Relaxed point defects in SbBiCu2S4 (Pmn21)

Each is one defect in a periodic cell, named by the atoms that it adds and removes. Nearby atoms may have rearranged, and its site needn't be the most stable one. Unless it was free, the lattice is the bulk crystal's, which may come from another functional.

One S vacancy (Bi8Cu16S31Sb8, charge +2), loosely relaxed in r2SCAN+rVV10:
63
Lattice="7.6568 -6.1038 0 -7.6568 -6.1038 0 0 0 -14.3815" pbc="T T T"
Sb -3.824 -6.208 -13.568
Sb 3.825 -6.208 -13.567
Sb 0.001 -6.242 -13.367
Sb 0.001 -0.156 -13.358
S 0.001 -9.94 -12.955
S -3.838 -3.816 -12.985
S 0.001 -3.815 -12.955
S 3.839 -3.817 -12.986
Cu -1.929 -3.046 -11.953
Cu 1.93 -3.045 -11.954
Cu -1.902 -9.156 -11.936
Cu 1.904 -9.157 -11.933
S -5.696 -6.872 -11.848
S -1.956 -6.884 -11.822
S 1.957 -6.885 -11.82
S 5.696 -6.873 -11.848
S -1.929 -9.892 -9.781
S 1.928 -9.893 -9.78
S -1.942 -3.832 -9.819
S 1.94 -3.831 -9.819
Cu -5.764 -6.068 -9.719
Cu -1.893 -6.107 -9.695
Cu 1.893 -6.107 -9.694
Cu 5.764 -6.068 -9.72
S 0 -6.799 -8.587
S 0 -0.721 -8.647
S -3.909 -6.723 -8.469
S 3.91 -6.722 -8.469
Bi 0.001 -3.248 -8.108
Bi 3.806 -3.247 -8.051
Bi 0.002 -9.317 -8.024
Bi -3.809 -3.248 -8.048
Sb -5.597 -6.11 -6.487
Sb 5.598 -6.109 -6.483
Sb -1.83 -5.944 -6.256
Sb 1.829 -5.945 -6.257
S -1.933 -8.384 -5.797
S 1.933 -8.385 -5.796
S -1.919 -2.321 -5.764
S 1.92 -2.319 -5.764
S -3.815 -5.355 -4.758
S 3.811 -5.354 -4.758
Cu -0.001 -8.642 -4.729
Cu -3.833 -3.065 -4.733
Cu 3.832 -3.064 -4.734
Cu 0 -3.021 -4.697
S -0.001 -5.312 -4.556
S -3.833 -8.391 -2.606
S 0.001 -8.443 -2.565
S 3.834 -8.391 -2.606
Cu -3.783 -6.12 -2.613
Cu 3.782 -6.12 -2.613
S 0 -2.21 -2.577
Cu 0 -6.148 -2.396
Cu 0 -0.098 -1.757
S -5.63 -5.39 -1.451
S 5.629 -5.387 -1.452
S -1.942 -5.456 -1.396
S 1.942 -5.457 -1.396
Bi -1.915 -2.932 -0.878
Bi 1.916 -2.932 -0.878
Bi -1.941 -8.99 -0.843
Bi 1.941 -8.991 -0.843

One S vacancy (Bi8Cu16S31Sb8, charge -2), loosely relaxed in r2SCAN+rVV10:
63
Lattice="7.6568 -6.1038 0 -7.6568 -6.1038 0 0 0 -14.3815" pbc="T T T"
Sb -0.012 -6.256 -13.527
Sb 3.773 -6.233 -13.483
Sb -3.857 -6.241 -13.446
Sb -0.012 -0.165 -13.352
S -0.011 -9.94 -12.988
S -3.861 -3.822 -12.973
S -0.019 -3.83 -13.001
S 3.82 -3.806 -12.997
Cu -1.933 -3.066 -11.968
Cu 1.895 -3.039 -11.97
Cu 1.89 -9.166 -11.881
Cu -1.921 -9.138 -11.924
S -1.901 -6.859 -11.861
S 1.861 -6.882 -11.832
S 5.671 -6.888 -11.808
S -5.772 -6.862 -11.746
S 1.868 -3.823 -9.855
S -1.9 -9.958 -9.819
S -1.968 -3.788 -9.815
S 1.831 -9.934 -9.745
Cu -1.917 -6.075 -9.742
Cu 1.902 -6.1 -9.7
Cu 5.595 -6.115 -9.688
Cu -5.827 -6.087 -9.5
S -3.799 -6.886 -8.786
S 3.733 -6.775 -8.55
S -0.151 -0.609 -8.5
S -0.076 -6.462 -8.394
Bi 3.771 -3.269 -8.167
Bi -3.866 -3.225 -8.045
Bi -0.115 -9.227 -7.936
Bi -0.099 -3.327 -7.947
Sb -1.846 -5.919 -6.386
Sb -5.655 -5.918 -6.336
Sb 2.132 -5.916 -6.254
Sb 6.704 -5.808 -6.309
S -1.854 -2.439 -5.943
S -1.948 -8.401 -5.818
S 2.014 -8.375 -5.763
S 1.944 -2.27 -5.832
Cu 0.014 -8.609 -4.818
Cu -3.708 -3.11 -4.776
Cu 0.041 -3.07 -4.779
Cu 3.79 -3.09 -4.774
S 0.02 -5.38 -4.675
S 3.892 -5.347 -4.686
S -3.891 -5.37 -4.572
S -0.01 -2.249 -2.651
S -0.008 -8.487 -2.612
S -3.822 -8.418 -2.61
S 3.851 -8.399 -2.634
Cu 3.709 -6.125 -2.582
Cu -3.776 -6.153 -2.473
Cu -0.034 -6.188 -2.549
Cu -0.032 -0.133 -1.858
S 1.858 -5.482 -1.381
S -5.68 -5.423 -1.399
S 5.606 -5.427 -1.43
S -1.907 -5.482 -1.349
Bi 1.936 -9.001 -0.875
Bi -1.909 -2.927 -0.895
Bi 1.905 -2.934 -0.911
Bi -1.928 -9.026 -0.842

One S vacancy (Bi8Cu16S31Sb8, charge -1, atomic moments summing to 0.7 μB), loosely relaxed in r2SCAN+rVV10:
63
Lattice="7.6568 -6.1038 0 -7.6568 -6.1038 0 0 0 -14.3815" pbc="T T T"
Sb -0.001 -6.256 -13.473
Sb -3.82 -6.21 -13.507
Sb 3.804 -6.208 -13.517
Sb 0.001 -0.159 -13.338
S -0.001 -9.936 -12.98
S -3.836 -3.805 -12.977
S -0.001 -3.824 -12.991
S 3.826 -3.802 -12.98
Cu -1.908 -9.143 -11.914
Cu 1.901 -9.149 -11.902
S -1.911 -6.861 -11.853
Cu -1.907 -3.044 -11.937
Cu 1.901 -3.038 -11.931
S -5.727 -6.863 -11.773
S 1.903 -6.866 -11.847
S 5.709 -6.868 -11.798
S -1.896 -9.932 -9.791
S 1.89 -9.932 -9.776
S -1.927 -3.816 -9.805
S 1.923 -3.826 -9.805
Cu -1.925 -6.106 -9.712
Cu 1.916 -6.114 -9.701
Cu -5.75 -6.091 -9.588
Cu 5.703 -6.092 -9.639
S -3.793 -6.813 -8.62
S 3.784 -6.792 -8.588
S -0.013 -6.633 -8.523
S -0.041 -0.651 -8.465
Bi -3.831 -3.219 -8.059
Bi 3.828 -3.228 -8.07
Bi -0.016 -9.234 -8.008
Bi -0.007 -3.35 -7.994
Sb 6.231 -5.954 -6.29
Sb -6.042 -5.944 -6.3
Sb -1.995 -5.937 -6.321
Sb 2.038 -5.933 -6.3
S -1.867 -2.335 -5.853
S -1.961 -8.398 -5.809
S 1.977 -8.388 -5.801
S 1.893 -2.305 -5.828
Cu 0.005 -8.626 -4.812
Cu -3.758 -3.077 -4.771
Cu 0.012 -3.128 -4.78
Cu 3.779 -3.081 -4.764
S -0.003 -5.397 -4.669
S -3.905 -5.344 -4.7
S 3.896 -5.346 -4.71
S -0.003 -8.482 -2.613
S -3.837 -8.387 -2.618
S 3.842 -8.384 -2.622
Cu -3.753 -6.11 -2.586
Cu 3.738 -6.106 -2.591
S -0.004 -2.252 -2.635
Cu -0.014 -6.183 -2.534
Cu -0.007 -0.139 -1.814
S -1.911 -5.477 -1.366
S 1.891 -5.475 -1.375
S -5.644 -5.408 -1.445
S 5.631 -5.409 -1.443
Bi -1.932 -9.004 -0.859
Bi 1.931 -9.002 -0.866
Bi -1.907 -2.93 -0.89
Bi 1.903 -2.93 -0.893

One Cu vacancy (Bi8Cu15S32Sb8, charge -1), loosely relaxed in r2SCAN+rVV10:
63
Lattice="7.6568 -6.1038 0 -7.6568 -6.1038 0 0 0 -14.3815" pbc="T T T"
Sb -3.833 -6.224 -13.476
Sb -0.001 -6.234 -13.49
Sb 3.836 -6.223 -13.475
Sb 0.001 -0.126 -13.511
S -0.001 -9.925 -12.959
S 0 -3.818 -12.974
S -3.827 -3.821 -12.93
S 3.828 -3.821 -12.93
Cu -1.905 -9.158 -11.88
Cu 1.905 -9.158 -11.882
Cu -1.903 -3.041 -11.908
Cu 1.903 -3.041 -11.907
S -5.753 -6.861 -11.839
S -1.906 -6.874 -11.838
S 1.905 -6.874 -11.839
S 5.754 -6.861 -11.839
S -1.919 -3.836 -9.781
S 1.914 -3.836 -9.78
S -1.884 -9.926 -9.734
S 1.88 -9.924 -9.736
Cu -5.761 -6.103 -9.683
Cu -1.907 -6.114 -9.684
Cu 1.906 -6.114 -9.685
Cu 5.76 -6.105 -9.682
S -3.837 -6.78 -8.625
S 0 -6.782 -8.564
S 3.835 -6.782 -8.625
S 0 -0.701 -8.575
Bi -0.005 -3.224 -8.076
Bi -3.847 -3.166 -8.031
Bi 3.851 -3.167 -8.032
Bi -0.002 -9.275 -7.917
Sb -1.95 -5.994 -6.321
Sb 1.946 -5.994 -6.321
Sb -5.793 -5.972 -6.25
Sb 5.788 -5.976 -6.248
S -1.917 -8.377 -5.809
S 1.914 -8.379 -5.81
S -1.906 -2.298 -5.76
S 1.903 -2.297 -5.76
Cu 3.811 -9.15 -4.757
Cu -3.814 -9.148 -4.754
S 0.001 -11.409 -4.657
S -0.002 -5.369 -4.668
S -3.85 -5.325 -4.651
Cu -0.002 -3.09 -4.715
S 3.845 -5.324 -4.65
S 0 -8.438 -2.67
S -3.82 -8.37 -2.607
S 3.822 -8.371 -2.61
S 0 -2.276 -2.579
Cu 0.001 -12.201 -2.534
Cu -0.002 -6.158 -2.505
Cu -3.851 -6.09 -2.499
Cu 3.85 -6.092 -2.497
S -5.756 -5.415 -1.383
S -1.918 -5.425 -1.408
S 1.917 -5.425 -1.408
S 5.756 -5.416 -1.383
Bi -1.875 -8.983 -0.9
Bi 1.875 -8.982 -0.9
Bi -1.929 -2.906 -0.869
Bi 1.931 -2.906 -0.87

One Bi vacancy (Bi7Cu16S32Sb8, charge -3), loosely relaxed in r2SCAN+rVV10:
63
Lattice="7.6568 -6.1038 0 -7.6568 -6.1038 0 0 0 -14.3815" pbc="T T T"
Sb 0.002 -6.252 -13.452
Sb 0.001 -0.103 -13.508
Sb -3.809 -6.232 -13.44
Sb 3.819 -6.231 -13.438
S 0.004 -9.908 -12.963
S -3.84 -3.806 -12.973
S 0.004 -3.828 -12.961
S 3.848 -3.806 -12.972
Cu -1.921 -3.016 -11.932
Cu 1.93 -3.021 -11.927
Cu -1.924 -9.194 -11.797
Cu 1.934 -9.194 -11.8
S -1.877 -6.893 -11.788
S 1.882 -6.892 -11.791
S -5.731 -6.845 -11.832
S 5.738 -6.84 -11.825
S -1.951 -3.784 -9.799
S 1.958 -3.787 -9.796
S -1.697 -9.914 -9.682
S 1.7 -9.919 -9.687
Cu -5.697 -6.063 -9.657
Cu -1.844 -6.062 -9.669
Cu 1.839 -6.066 -9.673
Cu 5.705 -6.06 -9.642
S -3.771 -6.817 -8.622
S 3.772 -6.817 -8.626
S 0.007 -0.703 -8.625
S 0.001 -6.752 -8.339
Bi -4.051 -3.272 -8.129
Bi 4.058 -3.27 -8.13
Bi 0.001 -3.203 -8.091
Sb -1.838 -6.039 -6.479
Sb 1.819 -6.048 -6.501
Sb -5.726 -5.977 -6.258
Sb 5.722 -5.973 -6.245
S -1.926 -8.399 -5.799
S 1.923 -8.402 -5.802
S -1.914 -2.276 -5.755
S 1.915 -2.279 -5.759
Cu -0.001 -9.149 -4.869
Cu -3.809 -9.147 -4.752
Cu 3.808 -9.145 -4.754
Cu 0 -3.063 -4.768
S 0.002 -11.422 -4.654
S -0.002 -5.352 -4.734
S -3.876 -5.325 -4.658
S 3.877 -5.325 -4.655
S -3.827 -8.377 -2.59
S 0.003 -8.397 -2.642
S 3.831 -8.376 -2.591
Cu 0.003 -6.106 -2.557
S 0.003 -2.287 -2.606
Cu -7.65 -6.107 -2.522
Cu -3.859 -6.092 -2.52
Cu 3.867 -6.09 -2.516
S -1.915 -5.429 -1.428
S 1.921 -5.43 -1.425
S -5.753 -5.431 -1.349
S 5.764 -5.432 -1.35
Bi -1.898 -8.991 -0.867
Bi 1.904 -8.991 -0.867
Bi -1.914 -2.913 -0.869
Bi 1.918 -2.913 -0.866

One Bi vacancy (Bi7Cu16S32Sb8, charge -2, atomic moments summing to 0.8 μB), relaxed in r2SCAN+rVV10:
63
Lattice="7.6568 -6.1038 0 -7.6568 -6.1038 0 0 0 -14.3815" pbc="T T T"
Sb 0.002 -6.244 -13.455
Sb 0.001 -0.101 -13.494
Sb -3.816 -6.224 -13.446
Sb 3.823 -6.224 -13.445
S 0.003 -9.905 -12.96
S -3.842 -3.802 -12.966
S 0.004 -3.821 -12.958
S 3.85 -3.802 -12.966
Cu -1.92 -3.026 -11.911
Cu 1.929 -3.029 -11.908
Cu -1.927 -9.182 -11.791
Cu 1.936 -9.183 -11.793
S -5.734 -6.85 -11.831
S -1.885 -6.884 -11.798
S 1.89 -6.884 -11.8
S 5.74 -6.847 -11.826
S -1.95 -3.803 -9.788
S 1.954 -3.805 -9.786
S -1.687 -9.911 -9.683
S 1.692 -9.913 -9.685
Cu -5.692 -6.053 -9.67
Cu -1.824 -6.073 -9.667
Cu 1.824 -6.075 -9.668
Cu 5.7 -6.05 -9.659
S -3.773 -6.803 -8.621
S 3.776 -6.803 -8.623
S 0.006 -0.69 -8.63
S 0.002 -6.752 -8.363
Bi -4.06 -3.27 -8.134
Bi 4.063 -3.27 -8.132
Bi 0.001 -3.197 -8.078
Sb 1.835 -6.059 -6.46
Sb -1.85 -6.05 -6.443
Sb -5.736 -5.992 -6.274
Sb 5.73 -5.99 -6.266
S -1.923 -8.41 -5.791
S 1.922 -8.413 -5.793
S -1.914 -2.29 -5.76
S 1.915 -2.291 -5.761
Cu 0 -9.153 -4.853
Cu 0 -3.059 -4.756
S 0.001 -11.427 -4.661
Cu -3.812 -9.154 -4.743
Cu 3.814 -9.153 -4.745
S -3.859 -5.328 -4.67
S -0.001 -5.346 -4.721
S 3.858 -5.328 -4.668
S -3.826 -8.373 -2.594
S 0.003 -8.392 -2.642
S 3.83 -8.372 -2.595
S 0.003 -2.281 -2.603
Cu -7.652 -6.104 -2.519
Cu -3.851 -6.092 -2.526
Cu 0.004 -6.104 -2.549
Cu 3.859 -6.09 -2.524
S -5.747 -5.422 -1.378
S -1.915 -5.425 -1.436
S 1.921 -5.425 -1.434
S 5.756 -5.422 -1.378
Bi -1.896 -8.993 -0.873
Bi 1.902 -8.993 -0.873
Bi -1.913 -2.913 -0.873
Bi 1.917 -2.913 -0.871

One Sb vacancy (Bi8Cu16S32Sb7, charge -3), relaxed in r2SCAN+rVV10:
63
Lattice="7.6568 -6.1038 0 -7.6568 -6.1038 0 0 0 -14.3815" pbc="T T T"
Sb -3.636 -6.303 -13.389
Sb 3.629 -6.301 -13.39
Sb -0.003 -0.117 -13.439
S -0.002 -3.823 -13.147
S -0.001 -9.924 -12.927
S -3.78 -3.851 -12.927
S 3.774 -3.85 -12.927
Cu -1.804 -3.002 -11.972
Cu 1.797 -3.002 -11.969
Cu -1.972 -9.147 -11.938
Cu 1.97 -9.144 -11.934
S -1.826 -6.891 -11.906
S 1.818 -6.89 -11.909
S -5.728 -6.828 -11.828
S 5.722 -6.828 -11.829
S -1.915 -9.929 -9.781
S 1.913 -9.929 -9.781
Cu -1.94 -6.13 -9.779
Cu 1.938 -6.129 -9.783
S -1.899 -3.838 -9.84
S 1.897 -3.837 -9.839
Cu -5.741 -6.104 -9.682
Cu 5.738 -6.103 -9.681
S -3.82 -6.774 -8.556
S -0.001 -6.759 -8.6
S 3.816 -6.773 -8.557
S -0.002 -0.703 -8.575
Bi -3.802 -3.207 -8.078
Bi -0.001 -3.24 -8.08
Bi 3.801 -3.209 -8.077
Bi -0.001 -9.275 -8.041
Sb -5.741 -5.982 -6.317
Sb -1.906 -5.963 -6.287
Sb 1.908 -5.964 -6.29
Sb 5.746 -5.98 -6.312
S -1.911 -8.384 -5.79
S 1.909 -8.384 -5.791
S -1.904 -2.289 -5.764
S 1.903 -2.29 -5.765
S 0.001 -11.448 -4.665
Cu -3.822 -9.152 -4.724
Cu -0.001 -9.163 -4.714
Cu 3.82 -9.153 -4.724
S -3.839 -5.337 -4.668
S 3.839 -5.337 -4.668
Cu -0.001 -3.071 -4.67
S 0.001 -5.358 -4.611
S -3.828 -8.356 -2.593
S -0.002 -8.369 -2.582
S 3.822 -8.356 -2.594
Cu -0.003 -12.164 -2.495
Cu -3.826 -6.064 -2.5
Cu 3.819 -6.064 -2.5
S -0.002 -2.249 -2.541
Cu -0.002 -6.096 -2.385
S -5.752 -5.389 -1.441
S -1.937 -5.441 -1.41
S 1.932 -5.441 -1.408
S 5.746 -5.388 -1.441
Bi -1.953 -8.997 -0.881
Bi 1.949 -8.999 -0.881
Bi -1.857 -2.97 -0.724
Bi 1.853 -2.967 -0.722

One interstitial S atom (Bi8Cu16S33Sb8, charge -2), relaxed in r2SCAN+rVV10:
65
Lattice="7.6568 -6.1038 0 -7.6568 -6.1038 0 0 0 -14.3815" pbc="T T T"
Sb 0.027 -6.204 -13.554
Sb 3.81 -6.204 -13.557
Sb -3.852 -6.24 -13.467
Sb 0.032 -0.137 -13.465
S 0.018 -9.918 -13.012
S -3.84 -3.813 -13.012
S 0.022 -3.782 -13.007
S 3.815 -3.782 -13.009
Cu -1.906 -9.157 -11.982
Cu -1.915 -3.054 -11.982
Cu 1.921 -2.961 -11.962
Cu 1.917 -9.125 -11.924
S -1.857 -6.873 -11.926
S 5.691 -6.873 -11.927
S 1.917 -6.846 -11.858
S -5.739 -6.785 -11.787
S -1.841 -9.992 -9.876
S -1.981 -3.888 -9.876
S 1.918 -3.868 -9.877
S 1.917 -9.9 -9.806
Cu -1.785 -6.146 -9.787
Cu 5.62 -6.148 -9.788
Cu 1.922 -6.14 -9.714
Cu -5.739 -6.078 -9.357
S -3.693 -6.919 -8.875
S -0.129 -0.816 -8.878
S 0.039 -6.764 -8.561
S 3.8 -6.764 -8.559
Bi -0.032 -3.238 -8.194
Bi 3.868 -3.24 -8.193
Bi 0.009 -9.331 -8.022
Bi -3.83 -3.227 -8.023
S -5.741 -5.185 -6.96
Sb -1.962 -5.918 -6.351
Sb 1.914 -5.901 -6.352
Sb 5.791 -5.918 -6.345
S 1.917 -2.504 -5.958
S -1.96 -8.324 -5.807
S 1.915 -8.314 -5.783
S -1.864 -2.221 -5.805
Sb -5.742 -6.295 -4.874
Cu -0.029 -9.025 -4.756
Cu 3.859 -9.025 -4.758
Cu 0.009 -3.082 -4.779
Cu 3.824 -3.081 -4.779
S -0.016 -5.357 -4.73
S 3.845 -5.357 -4.727
S -0.474 -11.219 -4.416
S -3.353 -5.116 -4.42
S -3.814 -8.337 -2.646
S 0.007 -8.307 -2.584
S 3.823 -8.311 -2.584
Cu -0.01 -6.036 -2.558
Cu 3.838 -6.041 -2.557
S -0.014 -2.234 -2.645
Cu -3.704 -6.071 -2.346
Cu 7.533 -6.073 -2.346
S 1.914 -5.338 -1.5
S -5.742 -5.386 -1.43
S -1.814 -5.38 -1.268
S 5.643 -5.382 -1.268
Bi -1.93 -8.936 -0.855
Bi -1.898 -2.833 -0.855
Bi 1.913 -2.844 -0.911
Bi 1.914 -8.96 -0.844

One interstitial S atom (Bi8Cu16S33Sb8, charge -1, atomic moments summing to 0.8 μB), relaxed in r2SCAN+rVV10:
65
Lattice="7.6568 -6.1038 0 -7.6568 -6.1038 0 0 0 -14.3815" pbc="T T T"
Sb 0.037 -6.187 -13.558
Sb 3.796 -6.188 -13.561
Sb -3.857 -6.214 -13.433
Sb 0.034 -0.111 -13.431
S 0.013 -9.894 -13.009
S -3.837 -3.79 -13.009
S 0.03 -3.765 -13.015
S 3.806 -3.766 -13.016
Cu -1.92 -9.148 -11.99
Cu -1.903 -3.044 -11.99
Cu 1.916 -9.099 -11.935
S -1.856 -6.866 -11.941
S 5.688 -6.866 -11.94
S 1.917 -6.826 -11.86
Cu 1.92 -2.944 -11.95
S -5.74 -6.778 -11.716
S -1.844 -9.977 -9.888
S -1.978 -3.873 -9.888
S 1.917 -3.846 -9.875
S 1.918 -9.893 -9.82
Cu -1.791 -6.133 -9.804
Cu 5.62 -6.132 -9.805
Cu 1.918 -6.11 -9.703
Cu -5.741 -6.109 -9.222
S -3.651 -6.913 -8.827
S -0.175 -0.809 -8.828
S 0.032 -6.748 -8.592
S 3.801 -6.749 -8.59
Bi -0.04 -3.258 -8.183
Bi 3.875 -3.26 -8.182
Bi 0.001 -9.298 -8.051
Bi -3.822 -3.194 -8.049
S -5.74 -5.239 -7.047
Sb -1.949 -5.919 -6.331
Sb 1.915 -5.915 -6.308
Sb 5.781 -5.919 -6.33
S 1.918 -2.57 -5.988
S -1.951 -8.332 -5.817
S 1.915 -8.327 -5.79
S -1.872 -2.228 -5.815
Sb -5.739 -6.395 -4.913
Cu -0.027 -9.029 -4.763
Cu 3.857 -9.028 -4.764
Cu -0.009 -3.091 -4.779
Cu 3.844 -3.09 -4.779
S -0.021 -5.369 -4.696
S 3.852 -5.369 -4.697
S -0.413 -11.229 -4.452
S -3.411 -5.124 -4.452
S -3.812 -8.344 -2.649
S 0.004 -8.317 -2.591
S 3.827 -8.318 -2.592
S -0.013 -2.241 -2.649
Cu -0.006 -6.048 -2.519
Cu 3.839 -6.049 -2.521
Cu -3.707 -6.071 -2.371
Cu 7.538 -6.072 -2.37
S 1.917 -5.335 -1.479
S -5.741 -5.396 -1.445
S -1.837 -5.391 -1.262
S 5.667 -5.391 -1.263
Bi 1.916 -8.979 -0.872
Bi -1.924 -8.943 -0.866
Bi -1.902 -2.839 -0.866
Bi 1.915 -2.83 -0.918

One interstitial Cu atom (Bi8Cu17S32Sb8, charge +1), loosely relaxed in r2SCAN+rVV10:
65
Lattice="7.6568 -6.1038 0 -7.6568 -6.1038 0 0 0 -14.3815" pbc="T T T"
Sb -3.938 -6.17 -13.624
Sb 0.007 -6.194 -13.629
Sb 3.959 -6.164 -13.628
Sb 0.008 -0.189 -13.42
S 0.004 -9.952 -13.007
S -3.874 -3.801 -12.985
S 0.004 -3.818 -13.003
S 3.88 -3.8 -12.991
Cu -1.929 -3.07 -11.974
Cu 1.937 -3.071 -11.977
Cu -1.83 -9.128 -11.889
Cu 1.835 -9.125 -11.889
S -5.734 -6.889 -11.851
S -1.961 -6.856 -11.925
S 1.971 -6.851 -11.927
S 5.745 -6.889 -11.855
Cu 0.011 -7.263 -10.838
S -1.907 -9.969 -9.786
S 1.903 -9.97 -9.785
S -1.918 -3.845 -9.825
S 1.919 -3.845 -9.828
Cu -5.752 -6.14 -9.695
Cu -1.985 -6.111 -9.71
Cu 1.997 -6.109 -9.709
Cu 5.757 -6.139 -9.698
S 0.002 -6.86 -8.609
S -3.845 -6.814 -8.58
S 3.853 -6.813 -8.581
S 0.001 -0.724 -8.583
Bi -0.003 -3.253 -8.081
Bi -3.826 -3.236 -8.069
Bi 3.823 -3.229 -8.067
Bi 0.002 -9.393 -8.014
Sb -5.761 -6.003 -6.307
Sb -1.94 -5.988 -6.264
Sb 1.935 -5.991 -6.257
Sb 5.757 -6.002 -6.308
S -1.911 -8.41 -5.777
S 1.911 -8.409 -5.776
S -1.917 -2.307 -5.78
S 1.915 -2.307 -5.779
Cu -0.002 -3.073 -4.762
Cu 0 -9.18 -4.735
S -3.832 -5.345 -4.656
S 3.829 -5.344 -4.656
Cu -3.829 -3.065 -4.749
Cu 3.828 -3.063 -4.748
S -0.001 -11.459 -4.64
S -0.002 -5.349 -4.645
S -3.823 -8.385 -2.605
S 0 -8.389 -2.602
S 3.825 -8.387 -2.605
S 0.004 -2.289 -2.614
Cu -3.828 -6.114 -2.51
Cu 0.001 -6.115 -2.509
Cu 3.829 -6.115 -2.51
Cu 0 -0.022 -2.485
S -5.726 -5.413 -1.399
S -1.91 -5.42 -1.394
S 1.911 -5.418 -1.393
S 5.727 -5.41 -1.398
Bi -1.91 -8.977 -0.874
Bi 1.914 -8.984 -0.877
Bi -1.906 -2.891 -0.888
Bi 1.911 -2.889 -0.887

One interstitial Bi atom (Bi9Cu16S32Sb8, charge +3), relaxed in r2SCAN+rVV10:
65
Lattice="7.6568 -6.1038 0 -7.6568 -6.1038 0 0 0 -14.3815" pbc="T T T"
Sb -3.779 -6.211 -13.54
Sb 0.021 -6.221 -13.48
Sb 3.809 -6.219 -13.48
Sb -0.047 -0.107 -13.537
S 0.019 -9.886 -13.046
S -3.844 -3.782 -13.046
S 0 -3.793 -12.979
S 3.83 -3.793 -12.98
Cu -1.878 -9.111 -12.002
Cu 1.915 -9.111 -11.964
S -5.741 -6.833 -11.966
Cu -1.95 -3.004 -12.002
Cu 1.915 -3.007 -11.962
S -1.913 -6.833 -11.873
S 5.742 -6.83 -11.87
S 1.916 -6.844 -11.844
S -1.881 -9.874 -9.875
Cu -5.736 -6.068 -9.857
S -1.941 -3.77 -9.876
S 1.92 -3.82 -9.858
S 1.919 -9.887 -9.835
Cu -1.857 -6.027 -9.753
Cu 1.921 -6.089 -9.697
Cu 5.697 -6.026 -9.745
S -3.806 -6.81 -8.763
S -0.011 -0.708 -8.766
S -0.002 -6.717 -8.612
S 3.839 -6.719 -8.609
Bi -0.019 -3.259 -8.163
Bi 3.857 -3.257 -8.162
Bi -0.018 -9.223 -8.096
Bi -3.802 -3.121 -8.095
Bi -5.738 -5.976 -7.039
Sb -1.835 -5.917 -6.283
Sb 1.918 -5.938 -6.316
Sb 5.67 -5.916 -6.285
S 1.917 -2.36 -6.005
S -1.921 -8.335 -5.838
S 1.918 -8.338 -5.81
S -1.901 -2.231 -5.839
Cu -3.793 -9.126 -4.771
Cu -0.016 -9.059 -4.783
Cu 3.854 -9.058 -4.781
Cu -0.03 -3.023 -4.771
S -0.074 -11.33 -4.739
S 0.027 -5.298 -4.66
S 3.808 -5.297 -4.661
S -3.749 -5.226 -4.741
Sb -5.743 -6.889 -3.793
S -3.804 -8.345 -2.584
S -0.021 -8.321 -2.634
S 3.85 -8.322 -2.633
S -0.024 -2.244 -2.584
Cu 0.023 -6.052 -2.515
Cu 3.805 -6.052 -2.516
Cu -3.618 -5.959 -2.5
Cu 7.444 -5.964 -2.499
S 1.914 -5.404 -1.389
S -5.742 -5.348 -1.413
S -1.825 -5.353 -1.339
S 5.653 -5.354 -1.338
Bi 1.913 -8.887 -0.953
Bi -1.832 -8.949 -0.801
Bi -1.997 -2.846 -0.8
Bi 1.915 -2.934 -0.711

One interstitial Bi atom (Bi9Cu16S32Sb8, charge +2, atomic moments summing to 0.8 μB), relaxed in r2SCAN+rVV10:
65
Lattice="7.6568 -6.1038 0 -7.6568 -6.1038 0 0 0 -14.3815" pbc="T T T"
Sb -3.789 -6.2 -13.534
Sb 0.013 -6.199 -13.483
Sb 3.821 -6.197 -13.485
Sb -0.034 -0.095 -13.532
S 0.01 -9.873 -13.044
S -3.832 -3.771 -13.044
S 0.002 -3.771 -12.998
S 3.833 -3.77 -12.999
Cu -1.887 -9.077 -12
Cu 1.919 -9.071 -12.004
Cu -1.935 -2.971 -12.002
Cu 1.918 -2.978 -11.979
S -5.74 -6.808 -11.943
S -1.911 -6.805 -11.859
S 1.917 -6.807 -11.856
S 5.743 -6.804 -11.859
S -1.873 -9.855 -9.878
S 1.917 -9.835 -9.888
S -1.952 -3.751 -9.879
S 1.916 -3.777 -9.868
Cu -5.739 -6.019 -9.837
Cu -1.872 -6.012 -9.719
Cu 1.918 -6.046 -9.709
Cu 5.703 -6.013 -9.718
S -3.831 -6.763 -8.709
S 0.007 -0.66 -8.712
S 0.004 -6.688 -8.604
S 3.829 -6.689 -8.603
Bi -0.026 -3.231 -8.154
Bi 3.858 -3.23 -8.154
Bi 0.011 -9.217 -8.107
Bi -3.834 -3.114 -8.107
Bi -5.743 -5.824 -6.975
Sb -1.85 -5.929 -6.291
Sb 1.915 -5.924 -6.295
Sb 5.68 -5.927 -6.292
S 1.915 -2.681 -6.005
S -1.936 -8.357 -5.839
S 1.916 -8.358 -5.832
S -1.89 -2.251 -5.84
Cu -0.02 -9.052 -4.777
Cu 3.853 -9.05 -4.777
S -0.117 -11.314 -4.699
Cu -3.782 -9.189 -4.746
S -3.709 -5.209 -4.698
Cu -0.046 -3.085 -4.746
S -0.01 -5.365 -4.642
S 3.841 -5.364 -4.642
Sb -5.74 -6.997 -4.073
S -3.801 -8.367 -2.587
S -0.004 -8.332 -2.624
S 3.838 -8.331 -2.624
S -0.023 -2.263 -2.587
Cu 0.008 -6.063 -2.485
Cu 3.825 -6.062 -2.486
Cu -3.7 -6.008 -2.501
Cu 7.533 -6.007 -2.501
S -5.74 -5.374 -1.405
S 1.917 -5.397 -1.393
S 5.704 -5.379 -1.35
S -1.871 -5.38 -1.35
Bi 1.918 -8.93 -0.929
Bi -1.837 -8.964 -0.822
Bi -1.987 -2.863 -0.822
Bi 1.916 -2.916 -0.756
